Relaxed structures from a DFT study of a Ge dangling bond (backed by two Si and one Ge) near the interface of SiO2 on relaxed Si0.5Ge0.5(001)

They can include metastable forms and reference structures, such as a clean host or a free molecule. Learned potentials proposed many of the starting structures, and made any amorphous part.

A reaction's end (Ge47H5O72Si89, charge +1), relaxed in r2SCAN:
213
Lattice="11.1006 0 0 0 11.1006 0 0.0499 0.6202 30.3851" pbc="T T T"
O 10.467 5.51 0.126
O 10.962 0.373 0.324
O 5.371 9.189 0.415
O 3.534 10.967 0.449
Ge 6.646 1.164 0.532
Ge 1.693 7.324 0.488
Si 4.699 4.784 0.707
Si 6.619 6.302 0.74
Si 0.965 1.481 0.818
Si 9.932 10.286 0.801
Si 9.529 4.441 0.911
Si 5.855 8.303 1.712
Si 2.714 0.326 1.828
Ge 5.631 2.934 1.92
Si 2.855 5.74 1.883
Ge 0.107 8.573 1.921
Si 8.237 0.164 2.049
Ge 10.972 3.034 2.127
Si 8.201 5.652 2.321
Ge 4.236 7.183 3.231
Ge 4.13 1.592 3.293
Si 1.459 4.384 3.311
Ge 9.736 7.181 3.346
Si 6.983 9.742 3.301
Si 1.534 9.897 3.3
Ge 9.596 1.567 3.469
Si 6.941 4.17 3.549
Ge 5.535 11.181 4.642
Ge 0.04 0.123 4.698
Si 2.79 2.994 4.709
Ge 0.035 5.721 4.716
Ge 5.514 5.679 4.735
Si 2.86 8.533 4.696
Si 8.374 8.525 4.765
Si 8.325 2.92 4.928
Ge 1.435 1.564 6.092
Si 4.117 4.336 6.14
Ge 1.464 7.127 6.091
Ge 6.995 7.079 6.103
Si 4.163 9.881 6.114
Si 9.73 9.884 6.132
Ge 6.932 1.458 6.154
Si 9.737 4.351 6.153
Ge 5.548 2.95 7.503
Ge 0.042 2.972 7.511
Si 2.767 5.695 7.511
Si 8.346 5.687 7.515
Ge 0.043 8.522 7.509
Ge 5.585 8.523 7.486
Si 2.792 11.24 7.488
Si 8.348 11.207 7.524
Ge 4.136 1.546 8.901
Ge 9.711 1.546 8.883
Si 1.431 4.331 8.907
Si 6.986 4.31 8.887
Ge 4.154 7.107 8.87
Ge 9.702 7.103 8.893
Si 1.447 9.885 8.902
Si 6.985 9.866 8.901
Si 2.795 2.975 10.28
Si 8.359 2.955 10.267
Ge 5.557 5.681 10.257
Ge 11.099 5.667 10.282
Si 2.807 8.509 10.278
Si 8.325 8.51 10.272
Ge 0.03 11.244 10.29
Ge 5.58 11.244 10.285
Si 9.683 9.871 11.631
Ge 1.452 1.58 11.689
Ge 7.006 1.575 11.683
Si 4.149 4.333 11.661
Si 9.698 4.299 11.677
Ge 1.434 7.069 11.654
Ge 6.961 7.097 11.66
Si 4.174 9.871 11.658
Si 8.315 5.663 13.018
Ge 11.073 8.483 12.978
Si 8.363 11.231 13.047
Si 2.843 11.252 13.028
Ge 0.032 2.99 13.101
Ge 5.599 3.04 13.054
Si 2.768 5.64 13.071
Ge 5.544 8.499 13.075
Si 1.388 9.874 14.271
Ge 4.256 1.572 14.419
Ge 9.69 7.02 14.392
Si 7.023 9.842 14.412
Ge 9.717 1.551 14.458
Si 6.941 4.446 14.501
Ge 4.074 7.08 14.452
Si 1.45 4.305 14.553
Si 2.63 8.509 15.72
Si 8.297 2.982 15.773
Si 8.382 8.47 15.777
Ge 0.079 11.202 15.782
Ge 5.702 11.228 15.814
Si 2.819 2.857 15.89
Ge 0.043 5.752 15.922
Ge 5.523 5.847 15.95
Ge 3.738 10.242 16.874
Si 2.004 0.839 16.977
Si 10.191 9.398 16.975
Si 0.836 7.739 17.067
Si 7.141 1.526 17.161
Si 4.253 4.236 17.205
Ge 9.732 4.212 17.268
Si 6.916 7.365 17.27
H 10.78 3.241 17.915
O 8.391 0.899 18.057
O 7.581 6.273 18.278
O 6.337 8.511 18.312
H 3.91 9.86 18.338
Si 5.502 2.605 18.404
O 3.306 5.062 18.36
O 9.799 9.807 18.533
O 1.812 0.752 18.647
O 1.085 7.556 18.733
O 4.329 1.522 18.806
H 0.29 4.476 18.983
Si 8.718 5.463 19.055
Si 8.915 10.989 19.207
O 0.867 5.08 19.519
Si 2.911 1.499 19.569
Si 2.491 4.537 19.627
O 9.83 6.537 19.618
O 2.273 2.984 19.673
O 6.12 3.098 19.822
Si 0.298 6.708 19.83
Si 6.521 9.125 19.805
O 7.578 10.343 19.86
O 9.847 0.677 20.291
O 8.062 4.76 20.36
O 5.085 9.663 20.361
Si 6.629 4.194 20.877
O 5.502 5.356 20.916
O 7.031 7.987 20.863
O 2.909 5.1 21.044
O 3.175 0.995 21.06
O 3.894 7.452 21.11
O 0.724 7.018 21.323
Si 4.175 5.945 21.602
Si 4.303 8.941 21.595
Si 10.396 11.397 21.779
O 9.952 9.857 21.963
O 0.897 11.454 22.041
O 2.982 9.727 22.06
O 6.799 3.467 22.289
Si 2.489 11.265 22.26
Si 6.822 7.985 22.479
O 5.405 8.74 22.786
O 9.677 1.234 22.866
Si 0.53 6.825 22.931
O 6.83 6.47 23.025
O 4.166 5.795 23.202
O 7.991 8.741 23.247
O 11.025 5.377 23.282
Si 9.546 9.088 23.317
O 10.545 7.857 23.47
O 3.029 0.658 23.694
O 1.937 7.055 23.666
Si 6.474 3.057 23.819
O 5.061 2.301 23.935
Si 9.178 1.936 24.232
O 9.692 3.441 24.187
O 7.568 1.973 24.294
Si 3.187 6.33 24.389
Si 10.068 4.946 24.524
Si 7.14 5.93 24.533
O 9.695 9.981 24.61
O 6.522 4.435 24.683
O 8.744 5.861 24.665
Si 3.978 1.43 24.763
O 2.723 5.066 25.254
O 3.942 7.409 25.307
O 3.047 2.482 25.546
O 9.728 1.23 25.575
O 6.522 6.994 25.591
O 4.673 11.541 25.85
O 10.872 5.05 25.908
Si 10.161 10.806 25.878
O 0.667 10.697 26.034
Si 3.134 3.903 26.292
Si 5.189 7.585 26.332
O 5.256 9.144 26.766
O 4.59 4.177 26.929
Si 4.495 10.537 27.129
O 9.47 10.185 27.202
O 2.906 10.291 27.326
Si 1.44 10.922 27.445
O 2.137 3.885 27.532
Si 10.605 5.027 27.498
O 4.967 6.686 27.657
O 1.387 1.393 27.755
O 9.1 5.541 27.817
O 10.8 3.516 28.088
Si 5.153 5.134 28.103
O 0.566 6.058 28.17
Si 1.178 2.876 28.328
O 6.699 4.694 28.252
O 5.021 11.153 28.547
Si 10.144 9.679 28.586
O 0.607 10.147 28.595
O 10.186 8.087 28.782
Si 7.969 5.383 28.962
Si 0.17 7.035 29.405
O 4.402 4.968 29.527
O 7.439 6.783 29.633
H 7.416 2.296 29.677
O 9.317 10.34 29.799
O 1.585 2.876 29.881
O 8.579 4.43 30.141
Si 5.053 11.268 30.189
H 2.773 8.944 30.354

A reaction's end (Ge47H5O72Si89, charge +1), relaxed in r2SCAN:
213
Lattice="11.1006 0 0 0 11.1006 0 0.0499 0.6202 30.3851" pbc="T T T"
O 10.452 5.539 0.132
O 10.956 0.369 0.33
O 5.369 9.188 0.424
O 3.534 10.968 0.449
Ge 6.646 1.161 0.531
Ge 1.691 7.33 0.489
Si 4.7 4.784 0.701
Si 6.619 6.301 0.739
Si 0.963 1.482 0.799
Si 9.932 10.282 0.816
Si 9.528 4.45 0.906
Si 5.857 8.301 1.717
Si 2.711 0.332 1.823
Ge 5.631 2.934 1.918
Si 2.856 5.742 1.88
Ge 0.111 8.572 1.931
Si 8.235 0.165 2.055
Ge 10.977 3.04 2.113
Si 8.199 5.65 2.323
Ge 4.237 7.182 3.233
Ge 4.13 1.592 3.293
Si 1.461 4.384 3.309
Si 6.984 9.741 3.306
Si 1.537 9.902 3.302
Ge 9.735 7.178 3.351
Ge 9.6 1.574 3.463
Si 6.939 4.169 3.55
Ge 5.535 11.18 4.644
Ge 0.041 0.126 4.698
Si 2.791 2.994 4.71
Ge 0.037 5.718 4.718
Ge 5.513 5.678 4.738
Si 2.862 8.534 4.698
Si 8.375 8.523 4.769
Si 8.328 2.921 4.927
Ge 1.437 1.563 6.095
Si 4.118 4.334 6.143
Ge 1.467 7.126 6.092
Ge 6.997 7.076 6.106
Si 4.165 9.879 6.118
Si 9.733 9.884 6.133
Ge 6.936 1.456 6.154
Si 9.739 4.348 6.156
Ge 5.55 2.948 7.504
Ge 0.044 2.968 7.516
Si 2.768 5.694 7.514
Si 8.348 5.685 7.519
Ge 0.045 8.521 7.511
Ge 5.588 8.519 7.49
Si 2.793 11.239 7.492
Si 8.351 11.205 7.527
Ge 4.137 1.545 8.904
Ge 9.716 1.541 8.89
Si 1.43 4.33 8.91
Si 6.99 4.304 8.89
Ge 4.157 7.103 8.875
Ge 9.704 7.103 8.897
Si 1.451 9.881 8.906
Si 6.988 9.864 8.904
Si 2.795 2.974 10.283
Si 8.363 2.95 10.272
Ge 5.561 5.675 10.261
Ge 11.099 5.665 10.288
Si 2.808 8.504 10.283
Si 8.329 8.51 10.277
Ge 0.036 11.236 10.3
Ge 5.581 11.241 10.287
Si 9.689 9.863 11.644
Ge 1.455 1.581 11.697
Ge 7.009 1.567 11.686
Si 4.149 4.33 11.664
Si 9.698 4.296 11.684
Ge 1.438 7.064 11.662
Ge 6.965 7.092 11.663
Si 4.176 9.868 11.66
Si 8.315 5.661 13.027
Ge 11.073 8.467 12.994
Si 2.847 11.246 13.034
Ge 0.036 2.993 13.111
Ge 5.602 3.033 13.052
Si 2.772 5.635 13.079
Ge 5.54 8.488 13.074
Si 8.369 11.228 13.055
Si 1.392 9.87 14.273
Ge 4.256 1.579 14.428
Ge 9.711 6.984 14.415
Si 7.042 9.81 14.403
Ge 9.709 1.562 14.468
Si 6.914 4.454 14.499
Ge 4.072 7.08 14.463
Si 1.462 4.297 14.565
Si 2.623 8.505 15.728
Si 8.316 3.048 15.775
Si 8.382 8.433 15.78
Ge 0.087 11.206 15.781
Ge 5.69 11.166 15.796
Si 2.827 2.854 15.913
Ge 0.073 5.725 15.963
Ge 5.498 5.833 15.969
Si 10.194 9.382 16.942
Ge 3.726 10.233 16.893
Si 2.009 0.842 16.995
Si 7.011 1.607 17.055
Si 0.842 7.74 17.103
Ge 9.778 4.198 17.337
Si 4.192 4.276 17.265
Si 6.929 7.31 17.277
H 10.693 3.051 17.853
H 9.194 1.723 18.007
O 8.484 1.063 18.152
O 7.589 6.204 18.266
O 6.347 8.466 18.307
Si 5.467 2.66 18.44
O 3.231 5.082 18.371
H 3.933 9.86 18.352
O 9.791 9.838 18.498
O 1.822 0.743 18.657
O 1.063 7.659 18.75
O 4.322 1.576 18.884
Si 8.777 5.495 19.095
Si 8.955 10.949 19.28
O 0.832 5.194 19.54
Si 2.866 1.558 19.597
O 2.192 3.009 19.639
Si 2.321 4.592 19.627
O 9.818 6.651 19.577
O 7.523 10.4 19.739
O 6.276 3.105 19.768
Si 0.317 6.704 19.828
Si 6.517 9.114 19.78
O 9.871 0.659 20.331
O 5.087 9.638 20.342
O 8.121 4.812 20.415
Si 6.683 4.208 20.873
O 5.522 5.333 20.886
O 7.099 8.041 20.859
O 2.935 5.021 21.047
O 3.117 1.03 21.084
O 3.909 7.414 21.081
O 0.648 7.164 21.33
Si 4.173 5.894 21.571
Si 4.307 8.9 21.573
Si 10.405 11.39 21.844
O 3.005 9.714 22.037
O 9.856 9.883 22.004
O 0.896 11.371 22.102
O 6.813 3.447 22.273
Si 2.501 11.24 22.274
Si 6.836 7.962 22.469
O 5.417 8.715 22.759
O 9.723 1.289 22.888
Si 0.525 6.904 22.921
O 6.831 6.437 22.985
O 4.192 5.789 23.181
O 10.983 5.465 23.261
O 7.995 8.664 23.301
Si 9.523 9.103 23.378
O 1.96 7.051 23.625
O 10.621 7.967 23.579
O 3.057 0.618 23.706
Si 6.491 3.05 23.807
O 5.086 2.277 23.924
O 9.703 3.493 24.196
O 7.598 1.986 24.301
Si 9.208 1.985 24.255
Si 3.196 6.319 24.354
Si 10.065 5.007 24.515
Si 7.128 5.929 24.51
O 9.581 10.064 24.633
O 6.526 4.43 24.668
O 8.728 5.897 24.674
Si 4.002 1.417 24.759
O 2.733 5.052 25.223
O 3.925 7.401 25.295
O 3.066 2.473 25.531
O 9.768 1.29 25.602
O 6.497 6.994 25.558
O 10.878 5.113 25.897
Si 10.136 10.845 25.895
O 4.698 11.542 25.858
O 0.64 10.667 26.021
Si 3.142 3.899 26.269
Si 5.172 7.579 26.314
O 5.242 9.135 26.758
O 4.593 4.173 26.922
Si 4.494 10.532 27.124
O 9.454 10.235 27.228
O 2.899 10.302 27.303
Si 1.428 10.92 27.421
O 2.136 3.881 27.505
Si 10.608 5.049 27.484
O 4.966 6.683 27.644
O 1.362 1.396 27.709
O 9.103 5.56 27.814
O 10.794 3.528 28.052
Si 5.154 5.133 28.093
O 6.702 4.698 28.247
O 0.572 6.057 28.184
Si 1.167 2.877 28.292
O 5.014 11.137 28.55
Si 10.145 9.694 28.59
O 0.608 10.163 28.593
O 10.194 8.099 28.76
Si 7.971 5.391 28.955
Si 0.167 7.048 29.404
O 4.406 4.968 29.521
O 7.438 6.787 29.633
H 7.418 2.296 29.68
O 1.569 2.861 29.849
O 9.318 10.326 29.82
O 8.585 4.437 30.133
Si 5.052 11.263 30.189
H 2.772 8.952 30.361

A reaction's end (Ge47H5O72Si89, charge +1), relaxed in r2SCAN:
213
Lattice="11.1006 0 0 0 11.1006 0 0.0499 0.6202 30.3851" pbc="T T T"
O 10.456 5.531 0.129
O 10.961 0.369 0.33
O 5.375 9.189 0.417
Ge 6.648 1.162 0.528
Ge 1.691 7.327 0.483
O 3.537 10.965 0.453
Si 4.7 4.784 0.705
Si 6.621 6.301 0.738
Si 0.968 1.479 0.806
Si 9.933 10.282 0.809
Si 9.529 4.448 0.906
Si 5.859 8.303 1.712
Si 2.715 0.328 1.827
Ge 5.635 2.934 1.918
Si 2.856 5.743 1.879
Ge 0.113 8.571 1.925
Si 8.238 0.166 2.051
Ge 10.979 3.039 2.115
Si 8.202 5.652 2.322
Ge 4.239 7.184 3.23
Ge 4.134 1.593 3.292
Si 1.463 4.385 3.308
Ge 9.739 7.18 3.347
Si 6.986 9.742 3.302
Si 1.538 9.899 3.301
Ge 9.602 1.573 3.462
Si 6.942 4.17 3.549
Ge 5.539 11.181 4.642
Ge 0.044 0.126 4.696
Si 2.795 2.995 4.708
Ge 0.04 5.72 4.716
Ge 5.516 5.68 4.734
Si 2.865 8.535 4.697
Si 8.379 8.526 4.765
Si 8.331 2.923 4.926
Ge 1.44 1.565 6.092
Si 4.122 4.337 6.14
Ge 1.47 7.127 6.09
Ge 7 7.078 6.102
Si 4.169 9.882 6.115
Si 9.736 9.886 6.131
Ge 6.939 1.458 6.152
Si 9.743 4.35 6.154
Ge 0.049 2.971 7.513
Ge 5.555 2.951 7.502
Si 2.773 5.696 7.512
Si 8.352 5.688 7.516
Ge 0.049 8.524 7.508
Ge 5.593 8.523 7.487
Si 2.798 11.242 7.489
Si 8.355 11.208 7.525
Ge 4.144 1.548 8.901
Ge 9.719 1.544 8.885
Si 1.437 4.333 8.908
Si 6.993 4.309 8.888
Ge 4.162 7.108 8.871
Ge 9.709 7.106 8.894
Si 1.455 9.885 8.902
Si 6.992 9.867 8.903
Si 2.803 2.978 10.28
Si 8.367 2.954 10.267
Ge 5.566 5.682 10.259
Ge 11.106 5.671 10.284
Si 2.815 8.51 10.28
Si 8.334 8.512 10.276
Ge 0.041 11.242 10.295
Ge 5.587 11.244 10.286
Si 9.693 9.87 11.639
Ge 1.464 1.581 11.691
Ge 7.016 1.574 11.684
Si 4.157 4.336 11.662
Si 9.705 4.3 11.674
Ge 1.446 7.068 11.658
Ge 6.967 7.102 11.664
Si 4.182 9.872 11.659
Si 8.322 5.66 13.021
Ge 11.093 8.484 12.987
Si 2.857 11.257 13.033
Ge 0.041 2.997 13.098
Ge 5.603 3.034 13.052
Si 2.783 5.644 13.078
Ge 5.548 8.501 13.08
Si 8.372 11.232 13.053
Si 1.405 9.88 14.277
Ge 4.268 1.572 14.429
Ge 9.697 7.014 14.396
Si 7.032 9.84 14.414
Ge 9.739 1.553 14.456
Si 6.929 4.461 14.498
Ge 4.081 7.085 14.465
Si 1.474 4.286 14.55
Si 2.641 8.519 15.732
Si 8.278 2.969 15.759
Si 8.389 8.467 15.776
Ge 0.097 11.206 15.79
Ge 5.721 11.229 15.819
Si 2.842 2.856 15.908
Ge 0.117 5.777 15.94
Ge 5.512 5.84 15.97
Ge 3.765 10.242 16.884
Si 2.031 0.832 16.989
Si 10.188 9.409 16.971
Si 0.853 7.783 17.115
Si 7.126 1.54 17.185
Ge 9.6 4.403 17.171
Si 4.227 4.26 17.258
Si 6.931 7.348 17.266
H 10.673 2.564 17.86
O 8.392 0.939 18.079
O 7.627 6.228 18.235
H 11.023 3.046 18.336
O 6.364 8.478 18.32
H 3.948 9.865 18.346
Si 5.499 2.638 18.434
O 3.27 5.072 18.367
O 9.781 9.831 18.515
O 1.837 0.731 18.649
O 1.072 7.658 18.758
O 4.326 1.571 18.859
Si 8.76 5.532 19.141
Si 8.906 10.999 19.216
O 0.849 5.18 19.493
Si 2.88 1.552 19.585
O 2.192 3.002 19.609
Si 2.345 4.584 19.61
O 9.838 6.638 19.617
O 6.218 3.122 19.803
Si 0.345 6.688 19.833
Si 6.531 9.106 19.811
O 7.565 10.346 19.848
O 9.846 0.673 20.3
O 5.085 9.625 20.347
O 8.093 4.816 20.419
Si 6.65 4.217 20.895
O 5.515 5.365 20.909
O 7.055 7.974 20.865
O 2.933 5.008 21.039
O 3.134 1.044 21.077
O 3.864 7.42 21.09
O 0.693 7.11 21.337
Si 4.151 5.906 21.578
Si 4.29 8.903 21.576
Si 10.388 11.393 21.793
O 2.993 9.731 22.032
O 9.893 9.871 21.985
O 0.887 11.41 22.057
O 6.802 3.468 22.296
Si 2.485 11.259 22.258
Si 6.817 7.952 22.479
O 5.394 8.699 22.766
O 9.697 1.262 22.869
Si 0.524 6.878 22.93
O 6.829 6.437 23.024
O 4.165 5.79 23.186
O 11.002 5.432 23.275
O 7.979 8.696 23.269
Si 9.521 9.098 23.347
O 10.576 7.92 23.539
O 3.033 0.637 23.696
O 1.941 7.064 23.665
Si 6.482 3.051 23.826
O 5.073 2.285 23.935
Si 9.195 1.961 24.235
O 9.692 3.47 24.179
O 7.584 1.975 24.301
Si 3.187 6.325 24.371
Si 10.068 4.975 24.519
Si 7.136 5.921 24.54
O 9.607 10.026 24.625
O 6.525 4.425 24.698
O 8.738 5.876 24.688
Si 3.982 1.419 24.757
O 2.729 5.059 25.241
O 3.938 7.399 25.303
O 3.053 2.474 25.539
O 9.758 1.268 25.583
O 6.513 6.988 25.593
O 4.676 11.534 25.85
O 10.876 5.063 25.905
Si 10.14 10.828 25.882
O 0.645 10.668 26.024
Si 3.135 3.898 26.279
Si 5.179 7.577 26.33
O 5.245 9.135 26.77
O 4.587 4.168 26.932
Si 4.488 10.531 27.124
O 9.455 10.223 27.219
O 2.897 10.292 27.316
Si 1.427 10.915 27.427
O 2.131 3.879 27.516
Si 10.605 5.031 27.491
O 1.366 1.39 27.724
O 4.959 6.681 27.658
O 9.1 5.546 27.816
O 10.794 3.519 28.082
Si 5.148 5.129 28.101
O 0.565 6.055 28.177
Si 1.171 2.87 28.307
O 6.696 4.694 28.255
O 5.011 11.145 28.546
Si 10.14 9.689 28.585
O 0.603 10.154 28.595
O 10.185 8.095 28.766
Si 7.969 5.385 28.958
Si 0.163 7.043 29.399
O 4.402 4.962 29.529
O 7.44 6.785 29.633
H 7.422 2.297 29.679
O 9.315 10.329 29.814
O 1.584 2.857 29.861
O 8.58 4.434 30.139
Si 5.053 11.264 30.185
H 2.773 8.948 30.356

A reaction's end (Ge47H5O72Si89, charge +1), relaxed in r2SCAN:
213
Lattice="11.1006 0 0 0 11.1006 0 0.0499 0.6202 30.3851" pbc="T T T"
O 10.44 5.543 0.116
O 10.957 0.363 0.329
O 5.377 9.188 0.41
Ge 6.647 1.163 0.527
Ge 1.687 7.328 0.482
O 3.535 10.963 0.453
Si 4.699 4.784 0.706
Si 6.62 6.304 0.736
Si 0.966 1.473 0.801
Si 9.933 10.278 0.821
Si 9.525 4.452 0.9
Si 5.859 8.306 1.71
Si 2.714 0.329 1.829
Ge 5.635 2.935 1.92
Si 2.856 5.747 1.878
Ge 0.114 8.571 1.933
Si 8.237 0.169 2.053
Ge 10.982 3.044 2.102
Si 8.201 5.654 2.32
Ge 4.239 7.189 3.229
Ge 4.133 1.595 3.293
Si 1.463 4.387 3.305
Si 6.985 9.746 3.303
Si 1.54 9.902 3.305
Ge 9.738 7.18 3.35
Ge 9.605 1.58 3.458
Si 6.944 4.173 3.549
Ge 5.539 11.186 4.644
Ge 0.045 0.133 4.695
Si 2.795 3 4.707
Ge 0.042 5.723 4.718
Ge 5.518 5.685 4.734
Si 2.868 8.539 4.7
Si 8.38 8.53 4.765
Si 8.336 2.928 4.926
Ge 1.442 1.571 6.092
Si 4.124 4.342 6.139
Ge 1.472 7.132 6.092
Ge 7.002 7.083 6.104
Si 4.171 9.887 6.119
Si 9.738 9.892 6.13
Ge 6.942 1.464 6.153
Si 9.746 4.355 6.157
Ge 0.053 2.977 7.516
Ge 5.558 2.959 7.502
Si 2.777 5.701 7.512
Si 8.356 5.695 7.518
Ge 0.051 8.531 7.509
Ge 5.597 8.529 7.489
Si 2.8 11.249 7.491
Si 8.358 11.214 7.525
Ge 4.146 1.558 8.902
Ge 9.722 1.55 8.887
Si 1.441 4.339 8.91
Si 6.998 4.316 8.89
Ge 4.167 7.112 8.871
Ge 9.712 7.114 8.897
Si 1.456 9.893 8.904
Si 6.997 9.873 8.905
Si 2.808 2.988 10.286
Si 8.374 2.962 10.271
Ge 5.574 5.691 10.261
Ge 11.11 5.676 10.285
Si 2.818 8.515 10.275
Si 8.339 8.521 10.281
Ge 0.041 11.25 10.299
Ge 5.593 11.256 10.283
Si 4.186 9.881 11.649
Si 9.699 9.877 11.647
Ge 1.46 1.595 11.693
Ge 7.022 1.579 11.685
Si 4.167 4.346 11.667
Si 9.709 4.31 11.682
Ge 1.449 7.077 11.655
Ge 6.978 7.105 11.67
Si 8.331 5.671 13.033
Ge 11.088 8.478 12.991
Si 2.854 11.258 13.019
Ge 0.043 3.008 13.112
Ge 5.625 3.053 13.053
Si 2.787 5.657 13.075
Ge 5.556 8.517 13.072
Si 8.379 11.243 13.062
Si 1.404 9.884 14.269
Ge 4.278 1.572 14.398
Ge 9.725 7.003 14.416
Si 7.04 9.841 14.419
Ge 9.714 1.585 14.474
Si 6.958 4.448 14.518
Ge 4.085 7.111 14.454
Si 1.465 4.33 14.558
Si 2.638 8.53 15.735
Si 8.331 3.028 15.827
Si 8.399 8.459 15.775
Ge 0.081 11.215 15.767
Ge 5.723 11.244 15.808
Si 2.848 2.868 15.861
Ge 5.531 5.868 15.941
Ge 0.08 5.752 15.978
Si 2.023 0.853 16.926
Ge 3.764 10.265 16.873
Si 10.194 9.411 16.966
Si 0.849 7.777 17.103
Si 7.133 1.545 17.167
Si 4.258 4.261 17.181
Ge 9.82 4.187 17.348
Si 6.969 7.314 17.274
H 10.82 3.111 17.875
O 8.359 0.917 18.095
O 7.628 6.185 18.245
O 3.253 4.984 18.346
O 6.388 8.451 18.322
Si 5.543 2.706 18.401
H 3.931 9.942 18.355
O 9.791 9.831 18.517
O 1.802 0.785 18.625
O 1.086 7.7 18.763
O 4.271 1.773 18.925
Si 8.812 5.496 19.094
H 1.06 2.849 19.226
Si 8.899 10.985 19.215
Si 2.862 1.507 19.584
O 1.942 3.005 19.627
Si 2.352 4.668 19.616
O 0.882 5.266 19.591
O 9.835 6.673 19.585
O 6.273 3.187 19.761
Si 0.319 6.783 19.849
Si 6.55 9.071 19.81
O 7.571 10.319 19.87
O 9.848 0.658 20.304
O 5.083 9.565 20.331
O 8.162 4.837 20.435
Si 6.719 4.246 20.885
O 5.579 5.397 20.922
O 7.067 7.954 20.881
O 3.06 4.847 21.024
O 3.068 1.083 21.091
O 3.815 7.36 21.092
O 0.648 7.206 21.361
Si 4.197 5.864 21.591
Si 4.277 8.852 21.553
Si 10.367 11.372 21.802
O 2.999 9.725 21.987
O 9.844 9.865 22.012
O 0.873 11.358 22.061
O 6.817 3.462 22.277
Si 2.468 11.231 22.27
Si 6.811 7.923 22.488
O 5.367 8.645 22.753
O 9.721 1.273 22.87
O 6.819 6.413 23.041
Si 0.507 6.933 22.953
O 4.153 5.756 23.193
O 10.984 5.481 23.273
O 7.956 8.667 23.304
Si 9.485 9.11 23.389
O 10.586 7.975 23.613
O 3.038 0.617 23.691
O 1.948 7.076 23.651
Si 6.494 3.038 23.805
O 5.09 2.255 23.901
Si 9.213 1.976 24.233
O 9.704 3.487 24.15
O 7.602 1.973 24.29
Si 3.179 6.324 24.372
Si 10.066 4.99 24.519
Si 7.128 5.903 24.558
O 9.529 10.072 24.643
Si 3.995 1.414 24.746
O 6.523 4.402 24.694
O 8.729 5.875 24.705
O 2.705 5.065 25.242
O 3.939 7.396 25.294
O 3.07 2.486 25.505
O 9.783 1.301 25.587
O 6.502 6.966 25.61
O 4.68 11.535 25.846
O 10.878 5.064 25.901
Si 10.121 10.85 25.893
O 0.624 10.645 26.009
Si 3.133 3.9 26.27
Si 5.17 7.573 26.336
O 5.241 9.134 26.762
O 4.581 4.181 26.921
Si 4.483 10.529 27.121
O 9.444 10.258 27.236
O 2.889 10.289 27.287
Si 1.418 10.907 27.407
O 2.129 3.864 27.504
Si 10.603 5.03 27.49
O 1.353 1.385 27.682
O 4.936 6.686 27.666
O 9.098 5.545 27.81
O 10.791 3.515 28.073
Si 5.14 5.133 28.103
O 6.692 4.706 28.242
O 0.566 6.05 28.175
Si 1.164 2.857 28.292
O 4.997 11.143 28.543
Si 10.139 9.696 28.589
O 0.603 10.16 28.588
O 10.191 8.098 28.737
Si 7.965 5.39 28.953
Si 0.161 7.048 29.391
O 4.4 4.953 29.53
O 7.437 6.79 29.628
H 7.419 2.296 29.675
O 1.584 2.83 29.843
O 9.317 10.315 29.827
O 8.575 4.437 30.133
Si 5.05 11.265 30.185
H 2.767 8.949 30.349
